Relaxed surfaces of MgCdSeS (P3m1)

Miller indices refer to the conventional cell with roughly a = 4.2 Å, c = 6.9 Å. A slab's termination, or an adsorbate's site, needn't be the most stable one. Unless it was free, the lattice is the bulk crystal's, which may come from another functional.

A (11-20) slab (7 Cd, 7 Mg, 7 S and 7 Se atoms), relaxed in r2SCAN+rVV10:
28
Lattice="6.7902 0 0 0 7.2025 0 0 0 26.8551" pbc="T T F"
Se 4.175 0.207 6.799
S 0.655 4.77 7.317
Cd 3.035 5.257 7.551
Mg 6.442 6.878 7.735
Cd 3.261 1.181 9.053
Se 4.244 3.618 9.183
Mg 0.049 3.56 9.313
S 0.709 1.164 9.357
Se 4.244 0.003 11.246
Cd 3.266 4.762 11.336
S 0.719 4.77 11.387
Mg 0.044 7.157 11.411
Cd 3.295 1.128 13.428
S 0.742 1.172 13.428
Mg 0.06 3.558 13.428
Se 4.27 3.565 13.428
Mg 0.044 7.157 15.444
S 0.719 4.77 15.468
Cd 3.266 4.762 15.519
Se 4.244 0.003 15.609
S 0.709 1.164 17.498
Mg 0.049 3.56 17.542
Se 4.244 3.618 17.673
Cd 3.261 1.181 17.802
Mg 6.442 6.878 19.12
Cd 3.035 5.257 19.304
S 0.655 4.77 19.538
Se 4.175 0.207 20.056

A (10-10) slab (4 Cd, 4 Mg, 4 S and 4 Se atoms), relaxed in r2SCAN+rVV10 with the first 8 atoms held:
16
Lattice="4.1584 0 0 0 6.7902 0 0 0 26.3841" pbc="T T F"
Se 2.079 4.212 10.791
Mg 2.079 6.787 10.791
S 0 0.656 11.992
Cd 0 3.194 11.992
Se 0 4.212 14.392
Mg 0 6.787 14.392
S 2.079 0.656 15.593
Cd 2.079 3.194 15.593
Se 0 4.089 6.863
Mg 0 6.39 7.764
Cd 2.079 3.338 8.253
S 2.079 0.688 8.446
Mg 2.079 6.727 17.989
Se 2.079 4.135 18.082
Cd 0 2.772 18.709
S 0 0.421 19.127
